Relaxed point defects in KInGe4Se6S4 (I-4)

Each is one defect in a periodic cell, named by the atoms that it adds and removes. Nearby atoms may have rearranged, and its site needn't be the most stable one. Unless it was free, the lattice is the bulk crystal's, which may come from another functional.

Ge in place of one Se atom (Ge13In3K3S12Se17, charge -2), relaxed in r2SCAN+rVV10:
48
Lattice="4.1351 4.1351 7.9334 -8.2702 8.2702 0 -12.4052 -4.1351 7.9334" pbc="T T T"
Ge -9.715 7.473 1.51
Se -11.517 6.37 2.594
Se -5.007 1.993 2.803
Ge -8.29 8.957 2.93
In -4.582 8.196 3.617
In -3.979 0.037 4.107
Se -6.936 7.379 4.262
Se -12.042 4.17 5.201
Se -4.057 4.388 5.329
Se -10.366 0.993 5.397
Se -5.95 -0.973 5.485
Se -2.126 1.057 5.593
Ge -13.064 5.684 6.679
Ge -11.467 2.516 6.766
Ge -3.282 2.753 6.767
Ge -4.903 6.224 6.777
S -11.435 -1.841 7.381
S -18.346 3.062 7.679
S -14.807 4.827 7.763
K -8.019 8.161 7.765
K -8.005 0.271 7.89
S -13.128 1.567 7.928
K -0.149 8.089 7.93
S -4.946 1.784 7.965
S -11.485 6.602 7.994
S -9.847 3.241 8.14
S -1.58 3.336 8.099
S 1.711 5.022 8.131
S -5.135 9.82 8.078
S -6.487 5.15 8.181
S -3.099 6.701 8.215
Ge -19.15 4.865 8.914
Ge -14.017 3.24 9.132
Ge -5.666 3.442 9.302
Ge -10.804 4.922 9.306
Ge -2.418 4.994 9.391
Se -17.262 5.972 9.842
Se -15.643 2.102 10.329
Se -7.187 2.201 10.611
Se -12.534 4.168 10.714
Se -9.302 6.071 10.66
Se -4.001 4.038 10.858
In -8.252 4.097 12.011
Se -8.756 -0.351 13.017
Se -10.284 3.055 13.246
Se -15.14 4.658 13.293
Ge -9.191 1.427 14.527
Ge -16.012 6.425 14.549

Ge in place of one Se atom (Ge13In3K3S12Se17, charge -1, atomic moments summing to 0.6 μB), relaxed in r2SCAN+rVV10:
48
Lattice="4.1351 4.1351 7.9334 -8.2702 8.2702 0 -12.4052 -4.1351 7.9334" pbc="T T T"
Ge -9.639 7.39 1.578
Se -11.501 6.303 2.541
Se -5.142 1.943 2.62
Ge -8.159 8.634 3.178
In -4.105 -0.015 3.964
Se -6.525 7.429 4.8
Se -4.026 4.133 5.114
Se -12.217 4.106 5.162
Se -6.044 -1.022 5.369
Se -10.493 0.92 5.399
Se -2.176 0.917 5.44
Ge -4.924 5.893 6.487
Ge -13.158 5.675 6.634
Ge -11.592 2.48 6.732
Ge -3.311 2.568 6.686
S -11.424 -1.662 7.741
K -8.111 0.123 7.81
S -14.877 4.894 7.818
S -6.591 5.045 7.824
S -3.149 6.586 7.832
S -13.271 1.591 7.927
S -5.005 1.702 7.901
S -18.223 3.257 7.904
S -11.538 6.588 7.905
K -8.057 8.207 7.897
S -1.64 3.214 8.021
K -0.131 8.247 7.956
S -9.941 3.193 8.064
S -4.958 9.831 8.099
S 1.834 5.029 8.328
Ge -5.767 3.42 9.132
Ge -14.037 3.298 9.156
Ge -10.838 4.913 9.212
Ge -2.518 4.948 9.171
Ge -19.068 4.994 9.185
Se -17.252 6.169 10.148
Se -15.639 2.221 10.446
Se -7.297 2.224 10.455
Se -9.285 6.038 10.529
Se -12.496 4.171 10.704
Se -4.187 4.228 10.667
In -16.697 4.246 11.749
In -8.344 4.068 11.958
Se -8.554 -0.144 13.192
Se -10.28 3.074 13.384
Se -14.8 4.971 13.358
Ge -9.095 1.557 14.732
Ge -15.817 6.605 14.681

Ge in place of one K atom (Ge13In3K2S12Se18, charge +1), relaxed in r2SCAN+rVV10:
48
Lattice="4.1351 4.1351 7.9334 -8.2702 8.2702 0 -12.4052 -4.1351 7.9334" pbc="T T T"
Se -5.021 1.949 2.715
Se -8.426 8.248 2.772
In -4.097 -0.09 4.06
Se -12.382 4.343 5.138
Se -3.736 4.272 5.061
Se -10.375 1.178 5.227
Se -5.976 7.227 5.45
Se -6.127 -0.781 5.576
Se -2.071 0.692 5.758
Ge -11.584 2.647 6.574
Ge -3.015 2.72 6.581
Ge -13.459 5.704 6.688
Ge -4.773 5.703 6.687
S -13.182 1.638 7.767
S -4.625 1.605 7.805
S -9.893 3.493 7.794
S -6.417 4.671 7.808
S 1.623 4.969 7.824
S -5.07 9.901 7.816
S -15.062 4.811 7.922
K -0.002 8.153 7.851
S -11.615 -1.66 7.982
S -1.425 3.278 8.025
S -3.205 6.575 8.047
K -8.807 0.125 8.138
S -18.256 3.227 8.064
S -12.072 6.549 8.349
Ge -10.762 8.603 8.351
Ge -13.993 3.229 9.119
Ge -5.806 11.575 9.101
Ge -5.53 3.211 9.222
Ge -19.159 4.906 9.252
Ge -10.808 4.87 9.292
Ge -2.385 4.913 9.293
Se -15.605 2.145 10.382
Se -9.155 6.054 10.376
Se -7.421 10.472 10.399
Se -7.165 2.119 10.451
Se -17.627 6.036 10.592
Se -12.365 3.843 10.713
Se -3.93 3.904 10.759
In -8.145 4.136 11.836
In -16.496 4.094 11.899
Se -8.117 0.031 13.087
Se -10.095 3.206 13.263
Se -14.568 5.113 13.315
Ge -9.044 1.584 14.566
Ge -15.744 6.649 14.637

Ge in place of one In atom (Ge13In2K3S12Se18, charge -1), relaxed in r2SCAN+rVV10:
48
Lattice="4.1351 4.1351 7.9334 -8.2702 8.2702 0 -12.4052 -4.1351 7.9334" pbc="T T T"
Ge -9.874 7.376 1.213
Se -5.101 2.094 2.489
Se -8.29 8.241 2.727
Ge -4.181 -0.003 3.968
In -4.132 8.228 3.966
Se -4.133 4.107 5.193
Se -12.471 4.164 5.198
Se -6.108 7.257 5.336
Se -10.48 0.999 5.385
Se -6.218 -0.978 5.523
Se -2.152 0.963 5.458
Ge -3.257 2.541 6.714
Ge -11.62 2.56 6.682
Ge -4.97 5.718 6.67
Ge -13.304 5.751 6.732
S -4.911 9.881 7.846
S -11.553 -1.659 7.915
S -13.235 1.605 7.922
S -18.147 3.292 7.921
S -9.923 3.301 7.939
S 1.659 4.915 7.903
S -6.648 4.96 7.944
S -3.372 6.697 7.892
K -8.229 8.329 7.901
K -0.075 8.27 7.915
K -8.282 -0.006 7.972
S -4.912 1.666 7.975
S -1.629 3.401 7.977
S -14.92 4.924 8.042
S -11.619 6.621 7.958
Ge -13.993 3.265 9.218
Ge -5.687 3.359 9.202
Ge -19.08 4.915 9.175
Ge -10.826 4.942 9.188
Ge -2.521 5.073 9.188
Se -7.257 10.357 10.406
Se -15.552 2.124 10.514
Se -7.264 2.215 10.487
Se -17.53 6.045 10.493
Se -9.252 6.08 10.468
Se -12.365 4.052 10.722
Se -4.126 4.248 10.71
In -8.276 4.143 11.893
Se -8.206 0.031 13.068
Se -14.557 5.139 13.225
Se -10.204 3.163 13.338
Ge -9.068 1.578 14.61
Ge -15.685 6.675 14.569

In in place of one S atom (Ge12In4K3S11Se18, charge +1), relaxed in r2SCAN+rVV10:
48
Lattice="4.1351 4.1351 7.9334 -8.2702 8.2702 0 -12.4052 -4.1351 7.9334" pbc="T T T"
K -4.103 4.177 0.138
Ge -9.855 7.391 1.202
Se -5.317 1.803 2.449
Se -8.294 8.103 2.806
In -4.215 -0.134 3.798
Se -4.466 4.133 5.032
Se -2.373 1.082 5.173
Se -6.074 7.461 5.314
Se -10.316 0.847 5.381
Se -5.928 -1.074 5.485
Se -11.537 4.4 5.603
K -9.005 -2.454 6.027
Ge -3.621 2.514 6.527
Ge -5.175 5.745 6.548
Ge -11.1 2.408 6.939
Ge -12.898 5.844 6.895
S -5.389 1.68 7.689
S -1.918 3.217 7.806
K -8.493 8.484 7.76
S -4.931 9.903 7.817
S 1.648 4.91 7.923
S -6.903 5.041 7.928
S -3.616 6.542 7.94
S -12.935 1.614 7.966
S -18.139 3.296 8.026
S -14.6 4.911 8.014
S -11.575 -1.665 8.081
S -11.693 7.15 8.303
In -9.317 3.644 8.373
Ge -5.94 3.325 9.075
Ge -2.756 4.835 9.095
Ge -13.678 3.292 9.253
Ge -19.071 4.906 9.329
Ge -10.634 5.582 9.488
Se -7.83 2.527 10.297
Se -7.334 10.348 10.343
Se -17.41 6.044 10.468
Se -15.257 2.158 10.559
Se -4.341 3.975 10.64
Se -12.088 4.153 10.758
Se -9.388 6.724 11.122
In -16.379 4.117 11.858
In -8.414 4.547 12.132
Se -8.071 0.13 13.126
Se -14.474 5.155 13.317
Se -10.21 3.195 13.443
Ge -15.649 6.689 14.61
Ge -9.04 1.616 14.694

In in place of one S atom (Ge12In4K3S11Se18, charge -1), relaxed in r2SCAN+rVV10:
48
Lattice="4.1351 4.1351 7.9334 -8.2702 8.2702 0 -12.4052 -4.1351 7.9334" pbc="T T T"
Ge -9.812 7.402 1.23
Se -11.38 6.257 2.515
Se -5.154 1.877 2.615
Se -8.273 8.169 2.828
In -4.118 -0.094 3.968
Se -5.965 -1.32 5.243
Se -4.205 4.274 5.209
Se -10.592 0.607 5.421
Se -2.259 1.101 5.354
Se -5.976 7.547 5.435
Se -11.773 3.962 5.584
Ge -3.439 2.612 6.688
Ge -12.984 5.61 6.741
Ge -4.908 5.939 6.702
In -8.875 3.447 7.125
Ge -11.387 2.053 7.235
K -8.331 -0.677 7.591
S -13.59 1.465 7.698
S -14.802 4.839 7.841
S -5.171 1.794 7.866
S 1.653 4.869 7.908
K 0.051 8.19 7.935
S -4.841 9.935 7.852
S -1.761 3.269 8.02
S -18.114 3.389 8.016
S -3.208 6.687 7.965
S -11.688 -1.618 8.082
S -6.577 5.333 8.074
S -11.741 6.825 8.131
K -8.678 8.278 8.13
Ge -10.535 5.026 8.982
Ge -13.945 3.165 9.091
Ge -5.883 3.47 9.176
Ge -2.624 4.944 9.25
Ge -19.11 4.964 9.278
Se -7.81 2.504 10.062
Se -12.202 3.907 10.448
Se -15.582 2.237 10.5
Se -17.568 6.174 10.541
Se -4.296 4.212 10.753
Se -9.563 6.356 10.776
In -16.404 4.251 11.863
In -8.493 4.348 11.919
Se -8.054 0.144 13.098
Se -10.336 3.028 13.272
Se -14.439 5.225 13.272
Ge -9.083 1.616 14.619
Ge -15.596 6.763 14.6

In in place of one S atom (Ge12In4K3S11Se18, charge -3), relaxed in r2SCAN+rVV10:
48
Lattice="4.1351 4.1351 7.9334 -8.2702 8.2702 0 -12.4052 -4.1351 7.9334" pbc="T T T"
Ge -9.752 7.451 1.299
Se -4.755 2.016 2.502
Se -11.218 6.339 2.72
Se -8.133 8.365 2.733
In -4.119 0.031 4.064
Se -10.921 0.378 5.079
Se -6.096 -1.173 5.187
Se -12.179 3.873 5.151
Se -4.299 4.29 5.41
Se -5.964 7.592 5.456
Se -2.356 1.138 5.642
Ge -13.149 5.532 6.472
Ge -11.466 2.082 6.757
Ge -4.902 6.045 6.863
Ge -3.52 2.703 6.985
In -8.745 2.964 7.388
S -11.62 -1.629 7.735
S -13.594 1.423 7.663
S -14.92 4.819 7.708
S -18.173 3.365 7.77
S -11.726 6.614 7.818
S -3.027 6.812 7.893
S -4.858 9.915 7.946
S 1.648 4.856 7.969
S -1.725 3.383 8.157
S -5.178 2.103 8.322
S -6.539 5.65 8.274
K -8.517 8.3 8.284
Ge -10.713 4.72 8.757
Ge -14.07 3.127 8.974
Ge -19.055 5.028 9.014
Ge -2.456 5.172 9.343
K -14.397 7.519 9.561
Ge -6.004 3.855 9.796
Se -8.716 1.759 9.907
Se -17.461 6.16 10.284
Se -15.723 2.168 10.369
Se -12.467 4.038 10.393
Se -9.587 5.999 10.487
Se -4.03 4.801 10.973
In -8.746 3.771 11.524
In -16.543 4.186 11.724
Se -8.391 0.016 12.978
Se -14.568 5.271 13.077
Se -10.593 2.986 13.321
Ge -9.216 1.597 14.541
Ge -15.757 6.732 14.488
K -12.488 4.28 15.726

In in place of one S atom (Ge12In4K3S11Se18, charge -2, atomic moments summing to 0.6 μB), loosely relaxed in r2SCAN+rVV10:
48
Lattice="4.1351 4.1351 7.9334 -8.2702 8.2702 0 -12.4052 -4.1351 7.9334" pbc="T T T"
Ge -9.754 7.403 1.236
Se -4.772 1.992 2.379
Se -11.255 6.298 2.616
Se -8.134 8.274 2.695
In -4.12 0.014 3.945
Se -10.853 0.447 5.04
Se -6.075 -1.21 5.109
Se -12.016 3.988 5.182
Se -4.426 4.123 5.357
Se -6.03 7.443 5.415
Se -2.337 1.072 5.521
Ge -13.131 5.592 6.482
Ge -11.38 2.129 6.645
Ge -5.001 5.869 6.82
Ge -3.518 2.583 6.911
S -18.166 3.397 7.712
S -14.877 4.815 7.7
S -11.651 -1.61 7.81
S -13.334 1.472 7.765
In -9.131 3.138 7.793
S -3.144 6.72 7.802
S -11.778 6.779 7.843
S 1.643 4.825 7.938
S -4.843 9.888 7.866
S -1.706 3.348 8.001
K -8.398 8.31 8.125
S -5.105 1.933 8.318
S -6.62 5.415 8.255
Ge -10.761 5.044 8.932
Ge -13.974 3.193 8.996
Ge -19.057 5.007 9.018
Ge -2.445 5.105 9.216
Ge -5.917 3.655 9.784
K -14.26 7.369 9.871
Se -8.823 1.923 10.073
Se -17.446 6.086 10.308
Se -15.591 2.147 10.364
Se -12.466 4.197 10.472
Se -9.644 6.268 10.65
Se -3.96 4.702 10.888
In -8.839 3.994 11.651
In -16.562 4.096 11.753
Se -8.393 0.077 12.971
Se -14.589 5.285 13.035
Se -10.592 3.092 13.431
Ge -15.759 6.754 14.445
Ge -9.212 1.624 14.572
K -12.582 4.357 15.769

In in place of one Se atom (Ge12In4K3S12Se17, charge +1), relaxed in r2SCAN+rVV10:
48
Lattice="4.1351 4.1351 7.9334 -8.2702 8.2702 0 -12.4052 -4.1351 7.9334" pbc="T T T"
S -1.949 1.012 0.68
Ge -9.934 7.132 1.484
Se -5.171 1.899 2.144
In -8.22 8.142 3.263
In -4.438 -0.069 3.695
Se -4.485 4.018 4.805
Se -2.349 0.812 5.055
Se -12.241 4.134 5.16
Se -6.166 -1.067 5.329
Se -6.151 7.521 5.283
Se -10.448 0.922 5.427
Ge -3.43 2.538 6.325
Ge -5.183 5.608 6.4
Ge -13.185 5.699 6.63
Ge -11.569 2.517 6.721
S -1.704 3.343 7.468
S -3.47 6.548 7.481
S -4.971 1.623 7.697
S -6.805 4.861 7.72
K -8.139 0.001 7.844
K -16.244 0.229 7.93
S -14.872 4.93 7.889
S -11.577 6.628 7.924
K -8.533 8.068 7.854
S -5.137 9.777 7.921
S -11.222 -1.447 8.022
S -13.22 1.667 7.999
S -9.93 3.249 8.052
S -18.57 3.183 8.748
Ge -2.629 4.931 8.783
Ge -5.786 3.278 8.995
Ge -13.951 3.383 9.241
Ge -10.803 4.959 9.219
Ge -18.992 5.343 9.605
Se -7.782 10.341 10.197
Se -7.249 2.142 10.412
Se -4.152 4.191 10.4
Se -9.199 6.044 10.514
Se -15.476 2.275 10.626
Se -17.086 6.301 10.554
Se -12.405 4.249 10.776
In -8.236 4.064 11.91
In -16.324 4.303 11.993
Se -8.072 0.047 13.429
Se -10.084 3.048 13.474
Se -14.505 5.199 13.631
Ge -8.826 1.682 14.908
Ge -15.732 6.675 14.971

In in place of one Se atom (Ge12In4K3S12Se17, charge -1), relaxed in r2SCAN+rVV10:
48
Lattice="4.1351 4.1351 7.9334 -8.2702 8.2702 0 -12.4052 -4.1351 7.9334" pbc="T T T"
K -4.157 4.12 0.033
Ge -9.852 7.453 1.416
Se -5.149 1.893 2.568
In -8.298 8.272 3.511
In -4.144 -0.111 3.891
Se -4.23 4.122 5.082
Se -12.242 4.202 5.161
Se -6.153 7.335 5.241
Se -2.162 0.913 5.286
Se -10.444 1.017 5.358
Se -6.048 -0.932 5.451
Ge -3.426 2.513 6.595
Ge -4.918 5.767 6.617
Ge -11.561 2.563 6.697
Ge -13.166 5.737 6.68
K -8.215 8.232 7.842
K -8.329 0.049 7.88
S -13.211 1.655 7.918
S -5.113 1.674 7.851
S -1.718 3.227 7.857
S -14.866 4.936 7.876
S -6.599 5.062 7.944
S -3.213 6.588 7.857
S -11.537 6.65 7.942
S -11.562 -1.608 7.964
S -18.212 3.294 8.02
S -9.892 3.289 8.003
S 1.607 5.004 8.035
S -5.017 9.876 7.986
Ge -2.533 4.892 9.134
Ge -13.987 3.334 9.179
Ge -5.776 3.353 9.162
Ge -10.788 4.967 9.212
Ge -19.153 4.962 9.354
Se -17.292 6.151 10.293
Se -7.589 10.392 10.275
Se -15.533 2.22 10.511
Se -7.321 2.214 10.495
Se -9.216 6.093 10.501
Se -4.129 4.09 10.662
Se -12.417 4.19 10.708
In -16.531 4.261 11.841
In -8.3 4.127 11.956
Se -8.347 -0.011 13.197
Se -10.227 3.165 13.374
Se -14.651 5.094 13.403
Ge -9.104 1.609 14.735
Ge -15.768 6.674 14.727

In in place of one Se atom (Ge12In4K3S12Se17, charge +2, atomic moments summing to 0.6 μB), loosely relaxed in r2SCAN+rVV10:
48
Lattice="4.1351 4.1351 7.9334 -8.2702 8.2702 0 -12.4052 -4.1351 7.9334" pbc="T T T"
Ge -9.966 7.255 1.351
Se -5.158 1.911 2.175
In -8.049 7.909 3.281
In -4.438 -0.016 3.781
Se -4.483 4.038 4.864
Se -2.336 0.902 5.072
Se -12.357 4.05 5.173
Se -6.196 -1.118 5.303
Se -6.15 7.553 5.32
Se -10.509 0.843 5.478
Ge -3.404 2.575 6.39
Ge -5.183 5.606 6.465
Ge -13.24 5.657 6.64
Ge -11.602 2.483 6.748
S -1.681 3.403 7.528
S -3.494 6.599 7.54
K -8.095 0.092 7.842
S -4.92 1.623 7.76
S -6.814 4.884 7.777
K -16.252 0.173 7.929
S -14.924 4.894 7.918
S -11.631 6.611 7.899
K -8.635 8.179 7.921
S -11.298 -1.464 7.985
S -13.225 1.612 8.04
S -9.94 3.246 8.028
S -5.006 9.842 7.956
S 2.046 5.152 8.439
S -18.365 3.172 8.61
Ge -2.647 4.971 8.839
Ge -5.753 3.298 9.025
Ge -13.965 3.348 9.245
Ge -10.835 4.948 9.189
Ge -18.909 5.25 9.407
Se -7.226 2.157 10.421
Se -7.59 10.369 10.354
Se -4.157 4.234 10.468
Se -9.238 6.035 10.49
Se -15.501 2.254 10.631
Se -17.233 6.297 10.612
Se -12.418 4.228 10.763
In -8.277 4.064 11.874
In -16.305 4.282 11.987
Se -7.984 0.066 13.346
Se -10.151 3.019 13.404
Se -14.461 5.207 13.568
Ge -8.873 1.66 14.792
Ge -15.642 6.713 14.89

In in place of one Se atom (Ge12In4K3S12Se17, charge -2, atomic moments summing to 0.7 μB), loosely relaxed in r2SCAN+rVV10:
48
Lattice="4.1351 4.1351 7.9334 -8.2702 8.2702 0 -12.4052 -4.1351 7.9334" pbc="T T T"
Ge -9.785 7.051 1.364
Se -5.045 1.774 2.546
In -8.235 8.166 3.191
In -3.865 -0.132 3.819
Se -1.691 0.822 4.824
Se -6.403 7.362 4.873
Se -4.427 4.184 5.204
Se -11.977 4.355 5.227
Se -10.376 1.123 5.432
Se -5.797 -0.784 5.473
Ge -3.613 2.327 6.546
Ge -13.034 5.838 6.712
Ge -4.959 5.881 6.735
Ge -11.414 2.693 6.789
S -11.411 -1.638 7.672
K -8.387 8.185 7.707
S -5.193 9.663 7.703
S -14.788 4.983 7.8
K -8.164 0.229 7.928
S -13.118 1.726 7.868
S -1.839 3.091 7.854
S -5.386 1.804 8.017
S -18.438 3.149 8.046
S -3.143 6.544 7.998
K -0.304 8.207 8.015
S -11.51 6.751 8.105
S -9.795 3.403 8.16
S -6.622 5.28 8.211
S 1.836 4.919 8.292
Ge -13.979 3.359 9.126
Ge -2.492 4.766 9.157
Ge -19.148 5.081 9.217
Ge -5.85 3.49 9.335
Ge -10.77 5.048 9.365
Se -17.214 6.105 10.115
Se -7.599 10.228 10.224
Se -15.558 2.192 10.37
Se -7.383 2.362 10.737
Se -12.463 4.172 10.735
Se -4.081 4.079 10.774
Se -9.336 6.215 10.771
In -16.66 4.163 11.726
In -8.35 4.241 12.175
Se -8.52 -0.078 13.12
Se -14.757 5.04 13.269
Se -10.294 3.174 13.547
Ge -15.905 6.579 14.6
Ge -9.112 1.534 14.741

In in place of one Ge atom (Ge11In4K3S12Se18, charge -1), relaxed in r2SCAN+rVV10:
48
Lattice="4.1351 4.1351 7.9334 -8.2702 8.2702 0 -12.4052 -4.1351 7.9334" pbc="T T T"
Ge -9.853 7.439 1.288
Se -5.143 1.954 2.541
Se -8.368 8.13 2.92
In -4.117 -0.004 3.92
Se -4.147 4.136 5.163
Se -12.355 4.18 5.151
Se -10.467 1.044 5.297
Se -2.188 1.018 5.335
Se -6.085 7.259 5.329
Se -6.056 -0.916 5.403
Ge -3.353 2.529 6.677
Ge -11.591 2.557 6.663
Ge -4.957 5.735 6.671
Ge -13.207 5.756 6.665
K -8.207 8.27 7.828
S -11.614 -1.468 7.874
K -8.373 -0.073 7.943
K -16.525 0.059 7.923
S -5.018 1.643 7.903
S -13.228 1.658 7.906
S -9.913 3.293 7.948
S -1.671 3.275 7.947
S -14.903 4.977 7.888
S -11.543 6.646 7.891
S -3.312 6.614 7.923
S -4.984 9.897 7.926
S -18.097 3.105 7.951
S -6.635 4.983 7.951
S 1.679 4.997 8.007
Ge -14.013 3.343 9.154
Ge -5.759 3.319 9.187
Ge -2.557 4.932 9.182
Ge -10.803 4.963 9.168
In -19.019 4.978 9.274
Se -7.435 10.458 10.367
Se -15.54 2.186 10.464
Se -7.314 2.179 10.486
Se -9.222 6.078 10.454
Se -17.252 6.205 10.586
Se -4.144 4.1 10.7
Se -12.439 4.214 10.669
In -8.32 4.114 11.923
In -16.511 4.16 11.886
Se -8.259 -0.019 13.177
Se -10.267 3.072 13.261
Se -14.604 4.964 13.403
Ge -9.039 1.629 14.665
Ge -15.667 6.624 14.656

One interstitial K atom (Ge24In6K7S24Se36, charge +1), relaxed in r2SCAN+rVV10:
97
Lattice="4.1351 -12.4052 -7.9334 4.1351 12.4052 -7.9334 12.4052 -4.1351 7.9334" pbc="T T T"
Se 8.235 -0.006 -13.116
Se 12.305 -4.047 -10.741
Se 6.082 -7.256 -10.52
Se 10.436 -0.897 -10.478
Se 6.057 1.01 -10.528
Ge 13.174 -5.645 -9.261
Ge 4.94 -5.716 -9.175
Ge 11.552 -2.469 -9.176
Ge 4.922 2.571 -9.228
S 4.948 -9.913 -7.964
S 11.549 -6.58 -8.02
S 14.876 -4.89 -8.018
S 18.15 -3.305 -7.952
S 4.981 -1.622 -7.98
S 13.217 -1.579 -7.957
S 11.581 1.659 -7.975
S 6.643 3.316 -7.999
K 8.29 -8.28 -7.911
S 6.634 -4.953 -7.938
S 9.885 -3.242 -7.903
K 8.248 0.037 -7.935
S 9.924 4.99 -7.933
S 4.96 6.659 -7.917
Ge 5.711 -11.587 -6.691
Ge 10.81 -4.916 -6.715
Ge 19.057 -4.935 -6.719
Ge 5.728 -3.299 -6.696
Ge 13.976 -3.282 -6.726
Ge 10.829 3.338 -6.708
Ge 5.773 4.936 -6.731
Se 7.261 -10.441 -5.392
Se 9.252 -6.052 -5.415
Se 17.48 -6.094 -5.442
Se 7.286 -2.165 -5.396
Se 15.586 -2.193 -5.442
Se 9.241 2.212 -5.424
Se 7.29 6.104 -5.418
Se 4.136 -4.116 -5.182
Se 12.42 -4.132 -5.194
Se 4.202 4.094 -5.185
Se 12.421 4.129 -5.177
K 3.129 7.48 -5.067
In 8.273 -12.375 -3.975
In 8.285 -4.109 -3.98
In 16.512 -4.134 -3.988
In 8.28 4.144 -3.991
Se 16.523 -8.279 -2.78
Se 8.294 -8.249 -2.79
Se 8.287 0.024 -2.786
Se 16.454 0.047 -2.761
Se 10.211 5.259 -2.672
Se 14.584 -13.392 -2.561
Se 10.226 -11.41 -2.562
Se 6.341 -5.097 -2.568
Se 14.58 -5.11 -2.56
Se 10.234 -3.129 -2.563
Se 6.342 3.194 -2.551
Se 1.944 -3.19 -2.523
Se 14.573 3.223 -2.512
Ge 15.716 -14.963 -1.266
Ge 9.101 -9.838 -1.264
Ge 7.472 -6.664 -1.271
Ge 15.728 -6.66 -1.258
Ge 9.112 -1.56 -1.262
Ge 7.466 1.61 -1.269
Ge 0.824 -1.608 -1.245
Ge 15.692 1.644 -1.23
S 9.122 2.538 -0.053
K 12.131 4.266 -0.14
K 12.387 -12.354 -0.012
S 15.712 -10.771 -0.018
S 10.782 -9.084 0.003
S 14.05 -7.439 -0.01
S 9.112 -5.759 -0.024
K 4.278 -4.074 -0.017
K 12.376 -4.133 -0.007
S 7.475 -2.462 -0.012
S 15.682 -2.457 -0.044
S 2.489 -0.846 0.036
S 10.803 -0.788 -0.012
S 5.788 0.863 0.004
S 15.682 5.764 -0.019
S 14.061 0.957 0.149
Ge 14.95 -9.077 1.243
Ge 9.87 -7.442 1.238
Ge 6.708 -0.775 1.242
Ge 9.888 0.859 1.21
Ge 14.945 -0.8 1.254
Se 13.388 -10.21 2.547
Se 11.438 -6.314 2.539
Se 11.456 1.976 2.534
Se 5.155 -1.908 2.555
Se 13.406 -1.944 2.567
Se 8.302 0.07 2.746
In 12.397 -8.263 3.961
In 12.377 -0.001 3.95
Se 12.397 -4.163 5.165

One K vacancy (Ge24In6K5S24Se36, charge -1), relaxed in r2SCAN+rVV10:
95
Lattice="4.1351 -12.4052 -7.9334 4.1351 12.4052 -7.9334 12.4052 -4.1351 7.9334" pbc="T T T"
Se 8.269 0.001 -13.094
In 12.393 -0.03 -11.865
Se 12.381 -4.114 -10.681
Se 6.075 -7.308 -10.477
Se 10.447 -0.92 -10.417
Se 6.088 0.923 -10.419
Ge 4.947 -5.732 -9.184
Ge 13.218 -5.715 -9.186
Ge 11.558 -2.52 -9.153
Ge 4.976 2.523 -9.159
S 4.978 -1.64 -8
S 11.557 1.634 -7.987
S 4.952 6.642 -7.952
S 4.975 -9.915 -7.949
K 8.286 -8.253 -7.925
S 11.583 -6.636 -7.948
S 6.631 -4.981 -7.929
S 14.904 -4.969 -7.918
S 9.903 -3.297 -7.875
S 18.179 -3.297 -7.917
S 13.24 -1.64 -7.937
K 16.505 0.006 -7.926
S 6.631 3.302 -7.879
S 9.902 4.977 -7.93
K 8.278 8.24 -7.93
Ge 5.731 -11.595 -6.678
Ge 10.818 -4.95 -6.688
Ge 19.079 -4.947 -6.677
Ge 5.75 -3.295 -6.715
Ge 13.999 -3.321 -6.679
Ge 10.781 3.295 -6.712
Ge 5.719 4.957 -6.692
Se 7.349 -2.182 -5.454
Se 7.315 -10.482 -5.392
Se 9.266 -6.094 -5.377
Se 17.498 -6.06 -5.388
Se 15.565 -2.182 -5.386
Se 9.176 2.196 -5.446
Se 7.261 6.105 -5.371
Se 12.418 -4.152 -5.162
Se 4.153 -4.114 -5.188
Se 12.377 4.119 -5.184
Se 4.114 4.16 -5.168
In 8.243 -4.129 -4.007
In 8.29 4.143 -3.996
In 16.533 4.128 -3.977
In 16.549 -4.106 -3.934
Se 8.284 -8.258 -2.768
Se 16.519 -8.291 -2.771
Se 8.268 -0.001 -2.784
Se 16.558 -0.017 -2.753
Se 10.219 -11.41 -2.554
Se 14.584 -5.134 -2.56
Se 1.94 -3.16 -2.553
Se 10.194 -3.178 -2.551
Se 14.587 3.148 -2.559
Se 10.222 5.134 -2.555
Se 14.589 -13.381 -2.541
Se 6.318 -5.107 -2.55
Se 6.341 3.181 -2.547
Ge 7.45 -6.674 -1.255
Ge 9.076 -1.598 -1.266
Ge 7.458 1.595 -1.267
Ge 15.726 1.585 -1.259
Ge 15.726 -14.947 -1.246
Ge 9.077 -9.859 -1.239
Ge 15.723 -6.686 -1.247
Ge 0.808 -1.599 -1.249
S 15.704 -10.772 -0.012
S 10.766 -9.097 0.02
S 14.035 -7.45 0.012
S 9.104 -5.771 -0.018
K 12.418 -4.144 -0.013
S 7.429 -2.49 -0.019
S 15.699 -2.493 -0.007
S 2.489 -0.845 0.016
S 10.76 -0.843 0.005
S 5.779 0.845 0.01
S 14.038 0.836 0.006
S 9.112 2.49 -0.027
K 12.4 4.148 -0.013
S 15.696 5.775 -0.016
Ge 9.841 -7.459 1.25
Ge 6.67 -0.809 1.245
Ge 14.942 -0.81 1.248
Ge 9.863 0.808 1.238
Ge 14.957 -9.081 1.25
Se 5.113 -1.951 2.542
Se 13.365 -1.944 2.537
Se 11.425 1.945 2.539
Se 13.399 -10.223 2.555
Se 11.41 -6.327 2.55
Se 8.268 0.005 2.761
In 12.399 -0.001 3.964
Se 12.402 -4.136 5.168
